Relaxed structures: amorphous Zr65Cu21Al14

A learned potential made each cell by melting and quenching, and DFT then relaxed it at 0 K.

A cell of the glass, with its volume free (Al14Cu20Zr63), relaxed in r2SCAN:
97
Lattice="12.4347 0 0 0 12.4347 0 0 0 12.4347" pbc="T T T"
Zr 5.478 4.631 0.052
Zr 2.739 2.173 0.166
Cu 4.074 10.454 0.209
Zr 6.161 1.818 0.437
Zr 8.99 3.048 0.436
Zr 8.922 9.515 0.372
Zr 5.754 8.103 0.469
Zr 12.195 9.244 0.503
Zr 8.412 6.628 0.752
Zr 0.115 3.674 1.115
Zr 6.422 11.258 1.245
Zr 10.493 11.93 1.299
Al 0.631 0.74 1.585
Cu 1.637 6.669 1.694
Zr 11.438 6.674 1.768
Cu 8.213 1.132 2.025
Al 4.172 6.272 1.956
Zr 3.494 12.301 2.113
Cu 2.724 4.355 2.166
Cu 9.918 4.707 2.216
Cu 1.149 10.748 2.225
Al 4.57 2.558 2.545
Zr 6.949 4.575 2.496
Zr 3.564 9.031 2.547
Al 7.454 9.029 2.749
Zr 10.804 2.154 3.03
Zr 10.352 9.216 3.04
Cu 6.104 0.515 3.245
Cu 8.734 6.914 3.485
Zr 1.907 2.198 3.665
Zr 0.411 4.925 3.833
Zr 0.799 8.464 3.775
Zr 8.663 11.674 3.768
Cu 2.803 6.443 3.94
Zr 5.857 7.139 4.051
Zr 12.096 11.924 4.129
Zr 7.349 2.596 4.43
Zr 5.476 10.503 4.351
Al 2.444 10.876 4.536
Zr 4.328 4.362 4.587
Zr 9.478 4.65 4.755
Zr 4.205 1.015 5.153
Cu 12.423 2.238 5.422
Zr 11.064 7.215 5.4
Cu 10.986 9.92 5.459
Zr 3.624 8.355 5.58
Zr 8.112 8.882 5.599
Zr 9.93 1.508 5.731
Al 6.87 5.219 5.933
Al 1.396 6.451 6.101
Zr 7.07 0.511 6.422
Cu 9.144 11.243 6.368
Zr 11.752 4.478 6.641
Zr 1.533 0.268 6.705
Cu 3.443 10.78 6.804
Zr 2.381 3.214 6.893
Zr 0.953 9.351 6.913
Cu 11.452 11.865 6.925
Al 5.525 3.06 7.004
Zr 4.079 5.77 7.1
Al 5.748 10.564 7.255
Zr 8.634 3.351 7.508
Zr 8.948 6.585 7.62
Zr 6.04 7.753 7.617
Zr 4.34 0.727 8.146
Cu 11.837 7.008 8.106
Zr 10.509 9.423 8.066
Zr 11.779 2.048 8.32
Cu 7.9 10.057 8.25
Cu 6.418 4.994 8.413
Al 3.28 8.403 8.538
Zr 9.306 0.246 8.681
Zr 1.716 5.857 8.996
Al 2.63 11.024 9.124
Al 10.646 4.995 9.166
Al 0.018 11.708 9.164
Cu 6.668 11.978 9.175
Zr 1.943 1.508 9.634
Zr 6.941 2.244 9.78
Zr 4.221 3.546 9.835
Zr 0.68 8.922 9.943
Al 9.695 2.713 10.189
Zr 4.914 6.682 10.234
Zr 7.767 8.232 10.249
Zr 5.281 9.864 10.197
Zr 7.997 5.12 10.493
Zr 0.266 3.823 10.687
Zr 10.475 7.422 10.738
Zr 10.337 10.58 10.679
Zr 4.58 0.236 11.114
Zr 8.135 0.059 11.497
Zr 11.615 1.121 11.484
Cu 0.373 6.511 11.783
Zr 1.573 11.462 11.831
Cu 10.541 4.985 11.922
Zr 2.688 5.162 11.932
Zr 2.724 8.303 12.004

A cell of the glass, with its volume free (Al14Cu22Zr67), relaxed in r2SCAN:
103
Lattice="12.6743 0 0 0 12.6743 0 0 0 12.6743" pbc="T T T"
Zr 9.964 7.935 0.102
Zr 7.384 2.61 0.174
Zr 3.617 3.826 0.227
Zr 9.707 0.336 0.615
Al 4.698 9.67 0.641
Zr 4.415 6.781 0.925
Zr 6.925 11.506 0.863
Al 2.019 1.359 1.172
Zr 8.433 5.444 1.249
Zr 12.073 5.823 1.453
Zr 1.59 8.6 1.454
Cu 9.239 10.222 1.51
Cu 11.662 8.97 1.82
Zr 2.765 11.446 2.008
Zr 12.254 11.678 1.996
Zr 11.871 2.232 2.165
Cu 6.684 1.067 2.287
Cu 1.742 3.479 2.341
Zr 5.767 4.191 2.416
Zr 6.901 8.086 2.352
Zr 2.224 6.149 2.916
Cu 9.822 7.334 2.857
Cu 5.275 11.107 2.933
Zr 8.684 2.766 3.011
Zr 4.209 1.463 3.073
Al 3.98 8.808 3.097
Cu 10.332 4.757 3.213
Al 8.701 12.435 3.184
Cu 7.618 10.357 3.519
Al 12.463 7.543 3.718
Zr 10.398 9.934 3.979
Zr 1.379 1.022 4.114
Al 7.857 5.509 4.103
Zr 0.806 10.34 4.274
Zr 11.042 0.452 4.53
Zr 3.29 4 4.503
Zr 0.103 4.112 4.483
Zr 5.095 6.642 4.671
Al 8.315 8.242 4.783
Zr 6.227 0.17 4.905
Al 3.532 11.602 4.866
Cu 10.537 2.995 5.102
Cu 8.474 1.469 5.356
Zr 5.919 3.489 5.423
Zr 5.759 9.592 5.351
Zr 10.413 6.283 5.463
Zr 2.659 8.394 5.601
Cu 12.09 8.625 5.874
Zr 8.536 11.451 5.981
Zr 0.768 6.236 6.242
Cu 1.438 12.178 6.264
Cu 12.443 1.75 6.491
Zr 3.774 1.404 6.583
Zr 8.526 3.783 6.605
Zr 11.53 11.525 6.815
Zr 7.39 6.717 6.862
Al 1.537 3.381 7.082
Zr 9.798 9.033 7.135
Zr 3.585 5.413 7.193
Zr 11.448 4.212 7.576
Zr 9.975 1.176 7.73
Zr 5.964 11.59 7.69
Zr 6.751 1.641 7.847
Zr 3.135 10.843 7.804
Zr 4.689 8.214 7.89
Cu 7.25 9.289 7.918
Zr 0.612 9.593 8.02
Cu 9.305 5.858 8.369
Cu 2.179 7.605 8.527
Zr 1.198 0.753 8.602
Zr 6.226 4.586 8.629
Zr 11.664 7.127 8.565
Al 8.676 11.25 8.858
Zr 3.469 3.085 9.367
Zr 1.287 5.291 9.481
Al 6.644 7.302 9.635
Zr 4.209 0.154 9.687
Zr 8.792 3.12 9.735
Zr 12.066 2.601 9.905
Zr 9.234 8.525 9.907
Zr 11.347 11.195 9.906
Al 1.557 11.188 10.235
Zr 4.025 6.026 10.362
Cu 5.834 2.607 10.54
Zr 5.923 10.369 10.464
Zr 7.347 0.402 10.709
Cu 10.075 0.788 10.665
Zr 8.661 5.734 10.9
Zr 3.12 8.829 10.893
Zr 11.559 5.515 11.072
Zr 0.106 8.44 11.129
Cu 2.386 1.383 11.304
Al 8.836 10.718 11.611
Zr 6.114 5.103 11.863
Zr 12.645 0.449 12.034
Cu 3.266 11.392 11.973
Zr 0.869 3.52 12.224
Zr 7.01 8.298 12.169
Al 1.786 6.322 12.345
Cu 11.151 10.42 12.498
Cu 0.951 10.595 12.505
Zr 4.771 0.928 12.627
Zr 10.5 3.271 12.624

A cell of the glass, with its volume free (Al14Cu20Zr63), relaxed in r2SCAN:
97
Lattice="12.4275 0 0 0 12.4275 0 0 0 12.4275" pbc="T T T"
Cu 1.56 1.115 0.22
Al 2.397 11.113 0.217
Zr 4.198 1.068 0.272
Zr 9.099 6.964 0.419
Zr 9.338 10.211 0.407
Zr 6.867 2.234 0.88
Al 6.586 9.257 0.911
Cu 4.586 6.003 1.214
Zr 1.682 6.066 1.284
Zr 9.451 0.868 1.354
Cu 11.326 5.346 1.387
Zr 11.667 8.312 1.403
Zr 12.189 11.649 1.362
Cu 4.768 10.995 1.484
Zr 3.382 8.595 1.645
Zr 11.989 2.639 2.024
Zr 8.973 3.969 2.121
Zr 6.979 6.335 2.247
Zr 2.724 3.011 2.326
Cu 1.206 9.818 2.634
Cu 5.26 0.867 2.692
Zr 7.183 11.525 2.762
Zr 8.628 8.84 2.918
Zr 2.581 12.261 2.853
Cu 10.216 10.943 2.952
Zr 5.451 3.935 3.078
Zr 5.66 8.544 3.593
Al 11.115 0.639 3.73
Zr 3.448 6.307 3.689
Zr 10.217 6.388 3.671
Al 0.989 7.702 3.9
Cu 11.263 9.003 3.903
Zr 7.779 1.809 4.002
Zr 0.609 4.777 3.986
Cu 4.67 11.018 4.022
Al 4.232 1.712 4.611
Al 7.796 4.72 4.619
Zr 1.205 1.745 4.747
Zr 10.506 3.236 4.84
Cu 7.614 7.227 4.931
Zr 0.227 10.923 5.005
Zr 3.365 8.95 5.349
Cu 7.009 9.9 5.314
Zr 9.157 11.68 5.278
Al 3.211 3.959 5.418
Al 2.961 11.879 5.641
Zr 9.501 8.71 5.933
Zr 6.106 12.367 5.873
Zr 5.341 6.071 5.964
Cu 12.271 8.307 6.115
Al 11.386 5.763 6.309
Al 11.343 0.867 6.377
Zr 1.963 6.346 6.616
Zr 6.167 3.194 6.652
Zr 0.649 3.361 7.142
Zr 8.384 5.775 7.15
Cu 1.652 9.82 7.152
Cu 9.979 3.56 7.31
Zr 3.827 1.447 7.487
Zr 8.445 1.367 7.485
Zr 6.414 8.411 7.523
Cu 7.858 10.853 7.53
Zr 10.968 10.787 7.845
Zr 1.214 0.016 7.896
Zr 4.301 10.677 7.906
Cu 10.592 7.39 8.005
Zr 3.555 4.144 8.328
Cu 8.986 9.011 8.524
Zr 3.581 7.814 8.848
Zr 0.494 8.128 8.798
Zr 10.951 1.725 9.14
Zr 11.235 4.911 9.204
Zr 5.87 5.728 9.21
Zr 6.335 12.299 9.15
Al 8.375 3.813 9.282
Cu 2.249 10.184 9.585
Zr 1.427 2.393 9.903
Zr 1.696 5.566 9.912
Zr 5.76 2.539 9.982
Zr 8.638 6.678 10.002
Zr 3.399 0.199 10.129
Zr 7.34 9.504 10.419
Zr 9.448 11.874 10.405
Zr 10.735 8.929 10.639
Zr 0.144 11.423 10.564
Cu 8.248 1.815 10.804
Zr 4.537 9.881 11.223
Cu 3.656 6.95 11.53
Al 11.815 6.418 11.587
Zr 1.518 8.521 11.666
Zr 9.98 3.705 11.793
Zr 3.865 4.195 11.799
Al 6.046 7.25 11.755
Al 11.611 1.32 11.872
Zr 7.027 4.675 11.914
Zr 6.851 11.983 12.1
Zr 0.701 3.819 12.187

A cell of the glass, with its volume free (Al14Cu22Zr67), relaxed in r2SCAN:
103
Lattice="12.6761 0 0 0 12.6761 0 0 0 12.6761" pbc="T T T"
Zr 10.022 1.208 0.139
Zr 9.571 6.875 0.111
Zr 8.402 3.819 0.493
Zr 0.162 7.317 0.462
Zr 4.053 5.466 0.611
Cu 6.756 5.987 0.555
Zr 9.175 10.956 0.624
Zr 3.807 9.162 0.962
Zr 4.527 1.983 1.137
Zr 1.064 4.683 1.204
Zr 7.126 8.682 1.254
Zr 5.937 11.474 1.364
Zr 0.625 9.911 1.57
Zr 1.473 1.352 1.684
Zr 11.663 2.533 2.149
Cu 11.07 5.665 2.117
Cu 2.414 7.115 2.19
Zr 10.337 8.625 2.465
Zr 6.309 3.797 2.622
Al 8.099 6.284 2.599
Zr 11.315 12.084 2.627
Zr 8.539 1.283 2.677
Zr 2.967 11.696 2.672
Zr 5.133 6.89 3.084
Zr 8.335 10.912 3.324
Zr 9.43 4.04 3.448
Zr 3.281 4.365 3.41
Zr 0.215 7.232 3.713
Zr 5.297 9.956 3.719
Al 3.328 1.528 3.817
Zr 6.039 0.326 3.856
Cu 1.133 2.762 4.201
Al 12.169 4.49 4.257
Al 7.558 8.204 4.302
Zr 2.446 9.341 4.259
Cu 12.425 9.977 4.412
Cu 2.745 6.673 4.651
Zr 0.912 0.045 4.856
Zr 11.007 1.85 5.025
Zr 10.047 6.469 5.067
Zr 6.715 5.351 5.243
Al 5.173 2.739 5.316
Cu 11 11.812 5.324
Zr 7.968 2.75 5.535
Zr 9.784 9.513 5.557
Al 8.683 12.673 5.579
Zr 3.954 12.175 5.812
Cu 2.897 2.367 6.078
Zr 5.108 7.746 6.092
Zr 6.8 10.527 6.222
Al 12.222 8.181 6.371
Cu 6.406 0.786 6.517
Cu 10.74 4.104 6.464
Zr 3.673 4.98 6.455
Zr 0.375 5.52 6.811
Al 2.193 7.761 6.76
Cu 4.055 9.809 6.925
Al 7.969 7.615 6.967
Zr 0.455 2.635 7.187
Cu 11.598 10.301 7.298
Cu 2.052 0.483 7.411
Zr 1.552 10.498 7.511
Zr 11.834 0.155 7.676
Zr 8.548 4.907 7.669
Cu 9.297 11.43 7.675
Cu 10.686 6.561 7.849
Zr 9.456 1.821 7.883
Cu 4.402 1.115 7.962
Zr 6.21 3.126 8.156
Cu 2.447 6.011 8.507
Zr 5.697 6.091 8.631
Zr 9.916 8.929 8.784
Zr 3.143 3.275 8.877
Zr 6.607 9.291 8.884
Zr 6.958 12.624 8.91
Al 11.098 4.384 9.104
Zr 0.404 8.119 9.176
Zr 4.047 11.423 9.163
Zr 3.546 8.265 9.289
Al 12.176 10.853 9.669
Cu 0.47 3.13 9.822
Zr 1.567 0.567 9.963
Al 11.281 1.61 10.185
Zr 8.352 6.268 10.242
Zr 8.592 2.928 10.353
Zr 9.436 11.918 10.424
Al 4.689 1.282 10.535
Cu 3.746 5.598 10.542
Cu 11.12 6.693 10.453
Zr 0.993 5.498 10.708
Al 8.287 9.13 11.2
Zr 1.718 9.947 11.248
Zr 5.8 3.928 11.321
Zr 5.662 7.612 11.394
Zr 5.972 10.925 11.367
Zr 2.665 3.057 11.748
Zr 11.206 9.334 11.762
Cu 2.637 7.439 11.854
Cu 0.171 2.224 12.137
Zr 11.19 4.246 12.135
Zr 7.094 1.036 12.23
Zr 12.307 12.24 12.22
Zr 3.159 12.219 12.399

A cell of the glass, with its volume free (Al14Cu20Zr63), relaxed in r2SCAN:
97
Lattice="12.4264 0 0 0 12.4264 0 0 0 12.4264" pbc="T T T"
Zr 8.659 0.337 0.195
Zr 4.245 9.721 0.234
Zr 7.256 9.752 0.237
Zr 9.121 6.05 0.265
Zr 10.261 9.625 0.337
Zr 3.926 1.071 0.748
Cu 1.578 11.828 0.785
Zr 6.747 2.357 1.378
Zr 0.568 6.024 1.439
Cu 12.265 3.151 1.605
Zr 2.732 3.62 1.621
Al 6.153 11.941 1.698
Zr 9.668 3.192 1.882
Zr 11.03 0.163 1.951
Cu 11.293 7.952 1.993
Al 8.278 8.024 2.278
Cu 8.693 10.853 2.261
Zr 5.294 7.559 2.4
Al 2.404 8.301 2.397
Zr 0.218 10.261 2.469
Zr 7.318 5.206 2.571
Zr 3.411 11.049 2.763
Zr 1.47 1.138 3.003
Cu 5 3.923 2.982
Zr 10.183 5.961 3.312
Zr 2.949 5.761 3.51
Zr 4.839 1.224 3.584
Zr 8.305 0.559 3.772
Zr 6.628 10.101 3.833
Cu 11.238 1.997 3.899
Zr 0.285 4.246 4.025
Zr 10.07 9.487 4.051
Al 6.997 3.058 4.31
Cu 9.39 3.58 4.541
Zr 0.393 7.419 4.522
Al 2.925 3.169 4.769
Zr 7.233 7.373 4.899
Al 1.798 10.064 4.984
Zr 11.895 11.869 4.985
Cu 4.28 10.54 5.173
Zr 3.837 7.954 5.302
Zr 5.17 4.927 5.613
Zr 2.825 0.371 5.836
Al 10.191 7.207 5.812
Al 5.863 12.133 5.947
Cu 4.961 2.219 6.105
Zr 10.117 1.615 6.265
Zr 8.67 11.207 6.344
Zr 0.537 2.196 6.535
Zr 8.183 5.151 6.471
Zr 2 5.591 6.511
Zr 11.221 4.602 6.668
Cu 11.177 9.437 6.651
Al 6.11 9.461 6.684
Zr 7.474 1.896 6.764
Cu 1.035 11.241 7.102
Al 6.021 6.889 7.481
Zr 1.357 8.648 7.472
Al 3.257 3.148 7.662
Cu 11.788 7.043 7.669
Zr 8.637 8.335 7.834
Cu 3.846 7.876 7.952
Zr 3.736 10.651 7.992
Zr 11.109 11.833 8.159
Cu 6.719 11.296 8.283
Zr 4.913 0.813 8.524
Cu 8.963 3.566 8.481
Zr 6.119 3.517 8.667
Zr 1.614 0.822 8.922
Zr 0.891 4.089 9.107
Zr 8.514 0.919 9.404
Zr 11.257 2.271 9.377
Zr 3.856 5.689 9.399
Cu 1.129 10.434 9.497
Zr 10.248 5.796 9.567
Zr 5.927 9.032 9.654
Zr 11.264 9.01 9.741
Zr 7.232 5.802 9.79
Zr 8.796 10.779 10.1
Zr 0.87 6.731 10.16
Al 3.02 8.729 10.175
Zr 3.642 2.698 10.616
Al 8.668 8.063 10.691
Zr 2.979 11.816 10.894
Cu 6.287 2.068 11.1
Zr 8.618 3.418 11.237
Zr 5.985 11.906 11.152
Zr 11.651 11.857 11.175
Cu 1.962 4.591 11.593
Al 11.605 4.361 11.751
Cu 11.349 7.181 11.934
Zr 1.064 1.858 12.007
Zr 6.159 7.244 12
Cu 10.789 1.944 12.134
Zr 1.026 9.197 12.202
Zr 5.405 4.568 12.344
Zr 3.187 6.801 12.387

A cell of the glass, with its volume free (Al14Cu22Zr67), relaxed in r2SCAN:
103
Lattice="12.6752 0 0 0 12.6752 0 0 0 12.6752" pbc="T T T"
Al 4.619 0.594 0.223
Zr 1.102 5.329 0.235
Zr 1.483 0.429 0.264
Zr 8.672 3.449 0.534
Al 1.87 8.987 0.56
Zr 8.723 6.74 0.71
Zr 9.11 11.196 0.737
Cu 7.287 0.628 1.078
Cu 0.989 2.83 1.157
Zr 12.037 7.652 1.214
Zr 12.298 10.593 1.195
Cu 4.184 8.906 1.292
Zr 11.33 0.906 1.707
Zr 11.165 4.533 1.693
Zr 5.543 11.142 1.835
Cu 2.775 11.166 1.786
Zr 5.859 2.853 1.988
Zr 5.36 6.443 2.006
Cu 2.52 7.023 2
Cu 10.002 9.155 2.215
Zr 7.349 8.793 2.508
Zr 3.191 1.28 2.564
Zr 3.025 4.347 2.667
Zr 8.067 4.956 3.12
Zr 8.804 1.753 3.16
Cu 10.071 6.829 3.22
Cu 8.018 11.525 3.184
Al 0.826 12.269 3.278
Zr 1.713 9.262 3.434
Zr 0.274 5.995 3.632
Zr 0.601 2.812 3.686
Al 4.563 8.861 3.678
Zr 10.658 11.347 3.826
Zr 5.948 0.496 4.01
Al 11.677 8.641 4.055
Al 5.422 4.618 4.2
Zr 10.623 3.899 4.639
Zr 3.182 6.493 4.741
Zr 3.506 11.563 4.748
Zr 6.622 7.172 4.917
Zr 11.367 0.876 5.012
Zr 6.366 10.311 5.198
Zr 3.916 2.385 5.277
Zr 9.055 9.313 5.307
Cu 1.585 0.944 5.363
Cu 1.989 4.31 5.621
Zr 6.988 2.757 5.657
Zr 8.453 0.118 5.817
Zr 10.215 6.678 5.869
Al 0.782 7.812 5.867
Zr 0.723 10.885 5.956
Cu 7.976 5.173 6.186
Al 12.605 5.274 6.454
Zr 3.77 8.859 6.54
Al 12.477 2.658 6.639
Cu 11.463 9.199 6.583
Zr 4.716 5.156 6.901
Zr 5.485 12.622 6.941
Al 10.594 11.509 7.057
Zr 9.523 2.898 7.153
Cu 0.453 0.354 7.444
Cu 2.954 0.68 7.398
Zr 7.505 7.719 7.593
Al 7.764 10.765 7.615
Cu 4.937 2.491 7.986
Zr 2.166 6.384 8.048
Cu 1.139 8.889 7.977
Zr 2.144 3.032 8.137
Al 9.46 5.529 8.334
Cu 9.678 9.217 8.252
Zr 6.879 4.291 8.631
Zr 11.563 7.422 8.648
Zr 2.685 11.021 8.553
Zr 7.563 1.058 8.812
Zr 11.044 1.09 8.961
Zr 11.952 4.168 9.024
Zr 5.405 10.287 9.136
Zr 5.191 7.169 9.211
Zr 12.182 10.584 9.228
Cu 3.091 8.638 9.556
Cu 7.744 9.241 9.842
Zr 3.916 4.577 9.938
Zr 9.312 11.39 9.891
Zr 1.139 0.447 10.013
Zr 4.154 0.831 10.004
Zr 9.211 3.495 10.279
Cu 1.229 5.267 10.316
Zr 8.061 6.612 10.503
Zr 0.812 7.931 10.837
Cu 1.606 2.88 10.877
Zr 6.323 2.375 11.305
Zr 10.233 8.885 11.447
Zr 6.636 11.831 11.422
Zr 11.083 5.859 11.535
Cu 0.949 10.672 11.475
Zr 3.708 10.638 11.689
Al 11.493 12.28 11.67
Al 9.107 0.969 11.756
Zr 11.79 2.7 11.836
Zr 3.65 7.048 11.941
Zr 6.086 5.042 12.15
Zr 6.443 8.783 12.189
Zr 3.54 3.243 12.59
